Relaxed structures from a DFT study of B on In's site at the inversion domain boundary of the type IDB* on (10-10) in InN (P63mc)

They can include metastable forms and reference structures, such as a clean host or a free molecule. Learned potentials proposed many of the starting structures, and made any amorphous part.

A guest at one site (BIn143N144), relaxed in r2SCAN:
288
Lattice="10.6427 0 0 0 11.4441 0 0 0 36.9844" pbc="T T T"
N 3.549 3.526 1.017
N 10.641 3.526 1.017
In 3.549 5.698 0.997
In 7.095 5.693 1.013
In 10.641 5.698 0.997
N 3.551 9.249 0.982
N 10.639 9.249 0.982
N 7.095 9.254 0.984
In 3.55 11.421 0.994
In 7.095 11.429 1.009
In 10.64 11.421 0.994
N 7.095 3.518 1.069
N 1.774 0.654 2.024
N 5.316 0.671 2.029
N 8.874 0.671 2.029
In 1.774 2.823 2.035
N 1.774 6.392 2.014
N 5.318 6.377 2.038
N 8.872 6.377 2.038
In 1.774 8.564 2.003
In 5.324 8.554 2.008
In 8.866 8.554 2.008
In 5.299 2.838 2.09
In 8.891 2.838 2.09
N 5.317 9.248 4.046
N 8.874 9.248 4.046
N 1.774 3.53 4.074
In 1.774 5.692 4.056
In 5.32 5.683 4.093
In 8.871 5.683 4.093
N 1.774 9.234 4.057
In 1.774 11.409 4.078
In 5.306 11.423 4.077
In 8.884 11.423 4.077
N 5.268 3.507 4.182
N 8.923 3.507 4.182
N 7.095 0.648 5.08
N 0.013 0.699 5.095
N 3.535 0.699 5.095
In 7.095 2.809 5.12
N 0.008 6.33 5.111
N 3.54 6.33 5.111
N 7.095 6.398 5.093
In 3.552 8.509 5.062
In 10.638 8.509 5.062
In 7.095 8.573 5.071
In 0.097 2.853 5.219
In 3.451 2.853 5.219
In 7.095 0.004 7.149
In 7.095 5.683 7.139
N 3.627 9.222 7.056
N 10.563 9.222 7.056
N 7.095 9.271 7.126
In 3.578 11.389 7.117
In 10.612 11.389 7.117
N 7.095 3.522 7.165
In 0.092 5.737 7.2
In 3.456 5.737 7.2
N 0.447 3.485 7.399
N 3.101 3.485 7.399
N 5.31 0.73 8.09
N 8.881 0.73 8.09
In 5.204 2.924 8.12
In 8.987 2.924 8.12
N 5.304 6.311 8.128
N 8.886 6.311 8.128
N 1.774 6.616 8.113
In 5.327 8.545 8.091
In 8.864 8.545 8.091
B 1.774 3.291 8.166
In 1.774 8.919 8.151
N 1.774 11.294 8.195
N 1.774 3.009 9.674
In 1.774 0.741 10.066
In 1.774 6.501 10.241
In 5.325 0.697 10.252
In 8.865 0.697 10.252
N 5.321 2.903 10.254
N 8.869 2.903 10.254
In 5.309 6.394 10.288
In 8.882 6.394 10.288
N 5.309 8.601 10.257
N 8.882 8.601 10.257
N 1.774 8.653 10.311
In 0.065 3.571 11.078
In 3.482 3.571 11.078
N 7.095 0.003 11.242
N 0.038 0.093 11.211
N 3.51 0.093 11.211
In 7.095 3.584 11.228
N 0.036 5.718 11.238
N 3.512 5.718 11.238
In 7.095 9.277 11.227
In 0.004 9.356 11.235
In 3.544 9.356 11.235
N 7.095 5.743 11.273
N 0.042 2.915 13.17
N 3.505 2.915 13.17
In 0.017 0.745 13.266
In 3.53 0.745 13.266
In 7.095 0.72 13.291
N 7.095 2.887 13.276
In 0.008 6.451 13.278
In 3.539 6.451 13.278
In 7.095 6.453 13.316
N 3.552 8.624 13.283
N 7.095 8.621 13.297
N 10.639 8.624 13.283
In 5.293 3.579 14.248
In 8.897 3.579 14.248
N 1.774 0.035 14.304
N 5.306 0.042 14.293
N 8.884 0.042 14.293
In 1.774 3.598 14.271
N 5.309 5.75 14.304
N 8.882 5.75 14.304
N 1.774 5.766 14.313
In 1.774 9.306 14.304
In 5.317 9.31 14.31
In 8.873 9.31 14.31
In 5.316 0.724 16.347
In 8.874 0.724 16.347
N 1.774 2.895 16.324
N 5.308 2.896 16.312
N 8.882 2.896 16.312
In 1.774 0.721 16.352
In 1.774 6.447 16.362
In 5.316 6.439 16.355
In 8.874 6.439 16.355
N 1.774 8.618 16.359
N 5.321 8.612 16.36
N 8.87 8.612 16.36
In 7.095 3.575 17.341
N 0 0.031 17.381
N 3.547 0.031 17.381
N 7.095 0.033 17.37
In 0.002 3.579 17.367
In 3.545 3.578 17.367
N 0.002 5.75 17.387
N 3.546 5.75 17.387
N 7.095 5.747 17.375
In 0 9.302 17.386
In 3.548 9.302 17.386
In 7.095 9.301 17.383
In 0 0.712 19.434
In 3.548 0.712 19.434
In 7.095 0.713 19.425
N 0.001 2.885 19.42
N 3.547 2.885 19.42
N 7.095 2.887 19.402
In 0 6.433 19.438
In 3.548 6.433 19.438
In 7.095 6.431 19.429
N 0 8.606 19.436
N 3.547 8.606 19.436
N 7.095 8.605 19.432
In 5.324 3.57 20.448
In 8.866 3.57 20.448
N 1.774 0.022 20.462
N 5.324 0.022 20.459
N 8.867 0.022 20.459
In 1.774 3.57 20.455
N 1.774 5.742 20.465
N 5.323 5.742 20.462
N 8.867 5.742 20.462
In 1.774 9.293 20.464
In 5.323 9.293 20.462
In 8.868 9.293 20.462
In 1.774 0.702 22.517
In 5.322 0.702 22.515
In 8.868 0.702 22.515
N 1.774 2.876 22.508
N 5.323 2.876 22.502
N 8.868 2.876 22.502
In 1.774 6.423 22.52
In 5.322 6.423 22.517
In 8.868 6.423 22.517
N 1.774 8.597 22.515
N 5.322 8.597 22.513
N 8.869 8.597 22.513
N -0.001 0.014 23.543
N 3.549 0.014 23.543
N 7.095 0.013 23.543
In 3.549 3.565 23.532
In 7.095 3.565 23.532
In 10.641 3.565 23.532
N -0.001 5.734 23.545
N 3.549 5.734 23.545
N 7.095 5.734 23.545
In -0.001 9.288 23.537
In 3.548 9.288 23.537
In 7.095 9.287 23.536
In 0 0.692 25.606
In 3.548 0.692 25.606
In 7.095 0.692 25.606
N 0 2.859 25.585
N 3.548 2.859 25.585
N 7.095 2.859 25.585
In 0 6.412 25.607
In 3.548 6.412 25.607
In 7.095 6.412 25.607
N 0 8.58 25.588
N 3.548 8.58 25.588
N 7.095 8.58 25.588
N 1.774 0.017 26.604
N 5.321 0.017 26.604
N 8.869 0.017 26.604
In 1.774 3.528 26.596
In 5.321 3.529 26.596
In 8.869 3.529 26.596
N 1.774 5.737 26.606
N 5.322 5.737 26.605
N 8.869 5.737 26.605
In 1.774 9.252 26.595
In 5.321 9.252 26.595
In 8.869 9.252 26.595
In 1.774 0.028 28.769
In 5.321 0.027 28.769
In 8.869 0.027 28.769
N 1.774 3.539 28.763
N 5.321 3.539 28.762
N 8.869 3.539 28.762
In 1.774 5.747 28.77
In 5.321 5.748 28.77
In 8.869 5.748 28.77
N 1.774 9.263 28.759
N 5.321 9.262 28.758
N 8.869 9.262 28.758
N 0 0.698 29.777
N 3.548 0.698 29.777
N 7.095 0.698 29.777
In -0.001 2.865 29.764
In 3.548 2.865 29.764
In 7.095 2.865 29.763
N 0 6.419 29.778
N 3.548 6.419 29.778
N 7.095 6.419 29.777
In 0 8.587 29.755
In 3.548 8.587 29.755
In 7.095 8.587 29.755
N 3.55 3.541 31.829
N 7.095 3.542 31.826
N 10.64 3.541 31.829
In -0.001 5.711 31.831
In 3.549 5.711 31.831
In 7.095 5.712 31.829
N -0.001 9.266 31.816
N 3.548 9.266 31.816
N 7.095 9.266 31.816
In 3.549 11.436 31.829
In 7.095 11.435 31.829
In 10.642 11.436 31.829
In 1.774 8.576 32.841
In 5.322 8.576 32.842
In 8.868 8.576 32.842
N 1.774 0.681 32.851
N 5.322 0.682 32.855
N 8.868 0.682 32.855
In 1.774 2.854 32.855
In 5.325 2.854 32.861
In 8.865 2.854 32.861
N 1.774 6.402 32.852
N 5.323 6.402 32.855
N 8.868 6.402 32.855
N 1.774 3.533 34.914
N 5.33 3.533 34.922
N 8.861 3.533 34.922
In 1.774 5.705 34.904
In 5.324 5.705 34.907
In 8.866 5.705 34.907
N 1.774 9.258 34.894
N 5.323 9.258 34.894
N 8.867 9.258 34.894
In 1.774 11.43 34.902
In 5.325 11.432 34.906
In 8.866 11.432 34.906
N 0 0.673 35.93
N 3.548 0.673 35.93
N 7.095 0.675 35.941
In 3.551 2.844 35.944
In 10.64 2.844 35.944
N 3.549 6.392 35.931
N 7.095 6.389 35.944
N 10.642 6.392 35.931
In -0.001 8.565 35.918
In 3.548 8.565 35.918
In 7.095 8.565 35.923
In 7.095 2.846 35.976

A guest at one site (BIn143N144), relaxed in r2SCAN:
288
Lattice="10.6427 0 0 0 11.4441 0 0 0 36.9844" pbc="T T T"
N 3.55 3.535 1.011
N 10.638 3.535 1.011
In 3.547 5.706 1.006
In 7.094 5.705 1.028
In 10.641 5.706 1.006
N 3.549 9.259 0.994
N 7.094 9.258 1.008
N 10.639 9.259 0.994
In 3.55 11.432 0.991
In 7.094 11.435 1.005
In 10.638 11.432 0.991
N 7.094 3.53 1.058
N 1.773 0.671 2.009
N 5.318 0.678 2.024
N 8.87 0.678 2.024
In 1.773 2.842 2.033
N 1.773 6.399 2.031
In 1.773 8.568 2.016
In 5.316 8.562 2.028
In 8.872 8.562 2.028
In 5.302 2.849 2.08
In 8.886 2.849 2.08
N 5.313 6.388 2.051
N 8.875 6.388 2.051
N 1.773 3.555 4.067
In 1.773 5.72 4.085
In 5.302 5.702 4.111
In 8.886 5.702 4.111
N 1.773 9.237 4.073
N 5.306 9.25 4.079
N 8.882 9.25 4.079
In 1.773 11.412 4.053
In 5.313 11.428 4.072
In 8.875 11.428 4.072
N 5.27 3.525 4.162
N 8.918 3.525 4.162
N 0.008 0.687 5.058
N 3.537 0.687 5.058
N 7.094 0.669 5.077
In 7.094 2.836 5.11
N 7.094 6.393 5.097
In 0.006 8.551 5.114
In 3.539 8.551 5.114
In 7.094 8.559 5.075
In 0.084 2.843 5.188
In 3.461 2.843 5.188
N 0.011 6.367 5.163
N 3.534 6.367 5.163
In 0.039 0.102 7.13
In 3.506 0.102 7.13
N 7.094 9.259 7.127
N 0.019 9.373 7.129
N 3.527 9.373 7.129
In 7.094 11.434 7.132
N 7.094 3.541 7.162
In 0.09 5.586 7.215
In 3.456 5.586 7.215
In 7.094 5.712 7.154
N 0.392 3.38 7.348
N 3.153 3.38 7.348
N 1.773 1.117 7.983
N 5.317 0.688 8.095
N 8.87 0.688 8.095
B 1.772 2.756 8.093
In 5.22 2.886 8.099
In 8.968 2.886 8.099
N 5.274 6.361 8.102
N 8.914 6.361 8.102
N 1.773 6.475 8.138
In 1.773 8.632 8.103
In 5.289 8.599 8.088
In 8.899 8.599 8.088
N 1.773 3.002 9.777
In 1.773 0.811 10.135
N 5.322 2.891 10.243
N 8.866 2.891 10.244
N 5.31 8.608 10.248
N 8.878 8.608 10.248
In 5.328 0.687 10.252
In 8.86 0.687 10.252
In 1.773 6.439 10.276
In 5.312 6.402 10.265
In 8.876 6.402 10.265
N 1.773 8.639 10.259
In 0.063 3.57 11.071
In 3.482 3.57 11.071
N 0.042 0.054 11.188
N 3.503 0.054 11.188
In 7.094 3.576 11.216
N 0.01 5.725 11.249
N 3.535 5.725 11.249
In 0.006 9.326 11.225
In 3.539 9.326 11.225
In 7.094 9.276 11.226
N 7.094 11.441 11.247
N 7.094 5.739 11.254
N 0.033 2.902 13.169
N 3.512 2.902 13.169
In 0.015 0.733 13.253
In 3.53 0.733 13.253
In 7.094 0.719 13.29
N 7.094 2.884 13.27
In 0.001 6.441 13.288
In 3.545 6.441 13.288
In 7.094 6.439 13.303
N 0 8.615 13.276
N 3.546 8.615 13.276
N 7.094 8.608 13.29
In 5.292 3.569 14.246
In 8.896 3.569 14.246
N 1.773 0.028 14.293
N 5.302 0.032 14.284
N 8.885 0.032 14.284
In 1.773 3.581 14.262
N 5.314 5.74 14.306
N 8.874 5.74 14.306
N 1.773 5.752 14.311
In 1.773 9.299 14.303
In 5.316 9.3 14.303
In 8.872 9.3 14.303
In 1.773 0.714 16.345
In 5.313 0.715 16.341
In 8.875 0.715 16.341
N 1.773 2.887 16.32
N 5.308 2.887 16.311
N 8.88 2.887 16.311
In 1.773 6.435 16.36
In 5.318 6.43 16.355
In 8.87 6.43 16.355
N 1.773 8.608 16.355
N 5.319 8.605 16.353
N 8.869 8.605 16.353
In 7.094 3.566 17.341
N 0 0.023 17.376
N 3.545 0.023 17.376
N 7.094 0.025 17.363
In 0.001 3.57 17.363
In 3.544 3.57 17.363
N -0.001 5.742 17.385
N 3.546 5.742 17.385
N 7.094 5.739 17.377
In 3.546 9.293 17.383
In 7.094 9.294 17.378
In 10.642 9.293 17.383
In -0.001 0.706 19.429
In 3.546 0.706 19.429
In 7.094 0.707 19.42
N 0 2.879 19.417
N 3.546 2.879 19.417
N 7.094 2.88 19.401
In 3.547 6.427 19.436
In 7.094 6.425 19.43
In 10.641 6.427 19.436
N 3.546 8.6 19.433
N 7.094 8.599 19.428
N 10.642 8.6 19.433
In 5.323 3.564 20.446
In 8.865 3.564 20.446
N 1.773 0.016 20.459
N 5.322 0.017 20.455
N 8.866 0.017 20.455
In 1.773 3.565 20.453
N 1.773 5.737 20.464
N 5.322 5.736 20.461
N 8.866 5.736 20.461
In 1.773 9.287 20.462
In 5.321 9.287 20.46
In 8.867 9.287 20.46
In 1.773 0.698 22.515
In 5.321 0.698 22.512
In 8.867 0.698 22.512
N 1.773 2.872 22.506
N 5.321 2.872 22.501
N 8.867 2.872 22.501
In 1.773 6.419 22.519
In 5.321 6.419 22.516
In 8.867 6.419 22.516
N 1.773 8.593 22.513
N 5.321 8.593 22.511
N 8.867 8.593 22.511
N 3.548 0.011 23.541
N 7.094 0.01 23.541
N 10.641 0.011 23.541
In 3.548 3.562 23.531
In 7.094 3.562 23.531
In 10.64 3.562 23.531
N 3.547 5.731 23.545
N 7.094 5.731 23.545
N 10.641 5.731 23.545
In 3.547 9.284 23.536
In 7.094 9.284 23.536
In 10.641 9.284 23.536
In 3.547 0.69 25.604
In 7.094 0.69 25.604
In 10.641 0.69 25.604
N 3.547 2.858 25.585
N 7.094 2.858 25.585
N 10.642 2.858 25.585
In 3.547 6.411 25.607
In 7.094 6.411 25.607
In 10.642 6.411 25.607
N -0.001 8.579 25.588
N 3.546 8.579 25.588
N 7.094 8.579 25.588
N 1.773 0.016 26.603
N 5.32 0.016 26.603
N 8.868 0.016 26.603
In 1.773 3.528 26.597
In 5.32 3.528 26.596
In 8.868 3.528 26.596
N 1.773 5.737 26.607
N 5.32 5.737 26.606
N 8.868 5.737 26.606
In 1.773 9.251 26.596
In 5.32 9.251 26.596
In 8.868 9.251 26.596
In 1.773 0.029 28.769
In 5.32 0.029 28.768
In 8.868 0.029 28.768
N 1.773 3.54 28.763
N 5.32 3.541 28.762
N 8.868 3.541 28.762
In 1.773 5.749 28.772
In 5.32 5.749 28.771
In 8.868 5.749 28.771
N 1.773 9.264 28.761
N 5.32 9.264 28.76
N 8.868 9.264 28.76
N 3.547 0.7 29.777
N 7.094 0.7 29.776
N 10.641 0.7 29.777
In 3.547 2.868 29.764
In 7.094 2.867 29.763
In 10.641 2.868 29.764
N 3.547 6.421 29.781
N 7.094 6.421 29.78
N 10.641 6.421 29.781
In 3.547 8.589 29.759
In 7.094 8.589 29.759
In 10.641 8.589 29.759
N 3.549 3.546 31.828
N 7.094 3.547 31.825
N 10.639 3.546 31.828
In 3.548 5.716 31.834
In 7.094 5.716 31.833
In 10.64 5.716 31.834
N 3.548 9.269 31.821
N 7.094 9.269 31.82
N 10.64 9.269 31.821
In 3.548 11.439 31.829
In 7.094 11.439 31.828
In 10.641 11.439 31.829
In 1.773 8.581 32.847
In 5.322 8.581 32.85
In 8.867 8.581 32.85
N 1.773 0.686 32.85
N 5.322 0.686 32.853
N 8.867 0.686 32.853
In 1.773 2.859 32.855
In 5.324 2.86 32.86
In 8.865 2.86 32.86
N 1.773 6.407 32.856
N 5.322 6.406 32.861
N 8.866 6.406 32.861
N 1.773 3.54 34.912
N 5.328 3.541 34.919
N 8.86 3.541 34.919
In 1.773 5.713 34.909
In 5.324 5.713 34.914
In 8.864 5.713 34.914
N 1.773 9.264 34.901
N 5.324 9.263 34.904
N 8.864 9.263 34.904
In 1.773 11.437 34.902
In 5.324 11.437 34.905
In 8.864 11.437 34.905
N 3.548 0.68 35.926
N 7.094 0.682 35.938
N 10.641 0.68 35.926
In 3.55 2.852 35.941
In 10.639 2.852 35.941
N 3.547 6.4 35.939
N 10.641 6.4 35.939
In 3.547 8.573 35.928
In 7.094 8.572 35.939
In 10.641 8.573 35.928
In 7.094 2.855 35.971
N 7.094 6.397 35.956

A guest at one site (BIn143N144), relaxed in r2SCAN:
288
Lattice="10.6427 0 0 0 11.4441 0 0 0 36.9844" pbc="T T T"
In 0 0.075 0.985
In 3.552 0.057 0.981
In 7.09 0.057 0.981
N 0 3.615 0.971
N 3.552 3.611 0.977
N 7.091 3.611 0.977
In 0 5.785 0.981
In 3.545 5.782 0.989
In 7.098 5.782 0.989
N 0 9.343 0.988
N 3.545 9.327 0.992
N 7.098 9.327 0.992
N 5.321 0.74 2.026
N 1.788 0.758 1.985
N 8.855 0.758 1.985
In 1.773 2.927 2
In 5.321 2.912 2.002
In 8.869 2.927 2
N 1.77 6.483 2.01
N 5.321 6.47 2.013
N 8.873 6.483 2.01
In 5.321 8.642 2.014
In 1.765 8.653 2.024
In 8.878 8.653 2.024
N 1.767 3.652 4.042
N 8.876 3.652 4.042
In 1.74 0.084 4.058
In 5.321 0.053 4.082
In 8.903 0.084 4.058
N 5.321 3.597 4.06
In 1.745 5.824 4.069
In 5.321 5.768 4.057
In 8.898 5.824 4.069
N 1.782 9.345 4.081
N 5.321 9.321 4.073
N 8.861 9.345 4.081
N 0 0.731 5.042
In 0 2.839 5.014
In 3.528 2.914 5.046
In 7.115 2.914 5.046
N 3.532 0.746 5.085
N 7.111 0.746 5.085
N 3.548 6.442 5.09
N 7.095 6.442 5.09
N 0 6.612 5.113
In 3.546 8.609 5.074
In 7.097 8.609 5.075
In 0 8.822 5.163
In 3.429 0.001 7.099
In 7.213 0.001 7.099
N 3.49 3.52 7.137
N 7.152 3.52 7.137
N 0 3.617 7.053
In 3.514 5.717 7.133
In 7.128 5.717 7.133
In 0 5.763 7.103
N 3.54 9.303 7.133
N 7.102 9.303 7.133
N 0 9.744 7.292
B 0 11.241 7.648
N 1.344 0.462 8.018
N 9.299 0.462 8.018
In 1.672 2.748 8.024
In 8.971 2.748 8.024
N 5.321 0.643 8.051
In 5.321 2.858 8.064
N 5.321 6.379 8.089
N 1.753 6.5 8.084
N 8.889 6.499 8.084
In 5.321 8.604 8.103
In 1.746 8.711 8.133
In 8.897 8.71 8.133
In 1.717 0.568 10.224
In 5.321 0.63 10.219
In 8.926 0.568 10.224
N 1.767 2.761 10.186
N 5.321 2.835 10.229
N 8.875 2.761 10.186
In 5.321 6.337 10.248
In 1.767 6.383 10.239
In 8.876 6.383 10.239
N 5.321 8.544 10.264
N 1.768 8.584 10.286
N 8.875 8.584 10.286
In 0 3.481 11.194
In 3.528 3.491 11.19
In 7.115 3.491 11.19
N 0 5.653 11.232
N 3.531 5.661 11.231
N 7.112 5.661 11.231
N 3.533 11.399 11.203
N 7.11 11.399 11.203
In 0 9.222 11.299
In 3.557 9.233 11.253
In 7.086 9.233 11.253
N 0 11.376 11.308
In 0 0.666 13.329
In 3.539 0.657 13.271
In 7.103 0.657 13.271
N 0 2.833 13.269
N 3.541 2.824 13.26
N 7.102 2.824 13.26
In 0 6.353 13.295
In 3.545 6.369 13.287
In 7.098 6.369 13.287
N 0 8.52 13.334
N 3.548 8.54 13.303
N 7.094 8.54 13.303
In 1.777 3.511 14.303
In 5.321 3.508 14.284
In 8.866 3.511 14.303
N 1.777 5.681 14.317
N 5.321 5.681 14.304
N 8.865 5.681 14.317
In 1.778 9.23 14.331
In 5.321 9.235 14.321
In 8.865 9.23 14.331
N 1.783 11.404 14.319
N 5.321 11.41 14.286
N 8.86 11.404 14.319
In 5.321 0.66 16.347
N 5.321 2.831 16.342
In 1.779 0.659 16.37
In 8.864 0.659 16.37
N 1.774 2.83 16.356
N 8.869 2.83 16.356
In 1.775 6.379 16.367
In 5.321 6.378 16.357
In 8.868 6.379 16.367
N 1.776 8.55 16.38
N 5.321 8.551 16.37
N 8.867 8.55 16.38
In 0 3.521 17.385
In 3.551 3.521 17.381
In 7.092 3.521 17.381
N 0 5.693 17.391
N 3.55 5.693 17.389
N 7.093 5.693 17.389
In 0 9.244 17.398
In 3.551 9.244 17.399
In 7.092 9.244 17.399
N 0 11.417 17.39
N 3.555 11.417 17.388
N 7.088 11.417 17.388
In 0 0.669 19.442
In 3.551 0.669 19.44
In 7.092 0.669 19.44
N 0 2.84 19.437
N 3.549 2.841 19.434
N 7.094 2.841 19.434
In 0 6.39 19.442
In 3.549 6.389 19.441
In 7.094 6.389 19.441
N 0 8.562 19.448
N 3.549 8.561 19.447
N 7.094 8.561 19.447
In 1.775 3.533 20.463
In 5.321 3.533 20.464
In 8.868 3.533 20.463
N 1.775 5.705 20.468
N 5.321 5.705 20.469
N 8.868 5.705 20.468
In 1.775 9.256 20.471
In 5.321 9.255 20.473
In 8.868 9.256 20.471
N 1.776 11.428 20.466
N 5.321 11.427 20.47
N 8.867 11.428 20.466
In 1.774 0.678 22.519
In 5.321 0.678 22.522
In 8.868 0.678 22.519
N 1.774 2.851 22.515
N 5.321 2.851 22.516
N 8.869 2.851 22.515
In 1.774 6.4 22.52
In 5.321 6.4 22.521
In 8.869 6.4 22.52
N 1.774 8.572 22.522
N 5.321 8.572 22.523
N 8.869 8.572 22.522
In 0 3.548 23.537
In 3.548 3.548 23.538
In 7.095 3.548 23.538
N 0 5.716 23.545
N 3.547 5.716 23.546
N 7.095 5.716 23.546
In 0 9.27 23.541
In 3.547 9.27 23.542
In 7.096 9.27 23.542
N 0 11.439 23.544
N 3.547 11.439 23.546
N 7.096 11.439 23.546
In 0 0.687 25.603
In 3.547 0.687 25.605
In 7.096 0.687 25.605
N 0 2.854 25.589
N 3.548 2.854 25.59
N 7.095 2.854 25.59
In 0 6.409 25.603
In 3.548 6.409 25.604
In 7.095 6.409 25.604
N 0 8.575 25.593
N 3.548 8.575 25.594
N 7.095 8.575 25.594
N 1.773 0.016 26.598
N 5.321 0.016 26.598
N 8.87 0.016 26.598
In 1.774 3.531 26.596
In 5.321 3.531 26.596
In 8.869 3.531 26.596
N 1.774 5.738 26.598
N 5.321 5.738 26.598
N 8.869 5.738 26.598
In 1.774 9.252 26.599
In 5.321 9.252 26.599
In 8.869 9.252 26.599
In 1.773 0.045 28.762
In 5.321 0.045 28.762
In 8.87 0.045 28.762
N 1.774 3.559 28.757
N 5.321 3.559 28.757
N 8.869 3.559 28.757
In 1.774 5.766 28.763
In 5.321 5.766 28.763
In 8.869 5.766 28.763
N 1.774 9.281 28.76
N 5.321 9.281 28.76
N 8.869 9.281 28.76
N 0 0.723 29.765
N 3.547 0.723 29.762
N 7.096 0.723 29.762
In 0 2.889 29.755
In 3.548 2.889 29.754
In 7.095 2.889 29.754
N 0 6.445 29.765
N 3.548 6.444 29.764
N 7.095 6.444 29.764
In 0 8.611 29.758
In 3.548 8.611 29.757
In 7.095 8.611 29.757
In 0 0.03 31.821
In 3.547 0.029 31.818
In 7.096 0.029 31.818
N 0 3.584 31.81
N 3.548 3.584 31.808
N 7.095 3.584 31.808
In 0 5.752 31.821
In 3.548 5.752 31.821
In 7.095 5.752 31.821
N 0 9.305 31.813
N 3.548 9.305 31.813
N 7.095 9.305 31.813
N 1.775 0.728 32.836
N 5.321 0.728 32.832
N 8.868 0.728 32.836
In 1.774 2.9 32.837
In 5.321 2.9 32.836
In 8.868 2.9 32.837
N 5.321 6.45 32.839
N 1.774 6.451 32.838
N 8.869 6.451 32.838
In 1.774 8.623 32.842
In 5.321 8.622 32.843
In 8.869 8.623 32.842
In 1.776 0.048 34.893
In 5.321 0.044 34.885
In 8.867 0.048 34.893
N 1.775 3.598 34.885
N 5.321 3.598 34.884
N 8.867 3.598 34.885
In 1.774 5.77 34.893
In 5.321 5.769 34.895
In 8.869 5.77 34.893
N 1.775 9.32 34.892
N 5.321 9.316 34.893
N 8.868 9.32 34.892
N 0 0.742 35.909
N 3.553 0.74 35.911
N 7.09 0.74 35.911
In 0 2.913 35.912
In 3.549 2.911 35.914
In 7.094 2.911 35.914
N 0 6.468 35.913
N 3.547 6.462 35.919
N 7.096 6.462 35.919
In 0 8.64 35.924
In 3.546 8.634 35.925
In 7.097 8.634 35.925
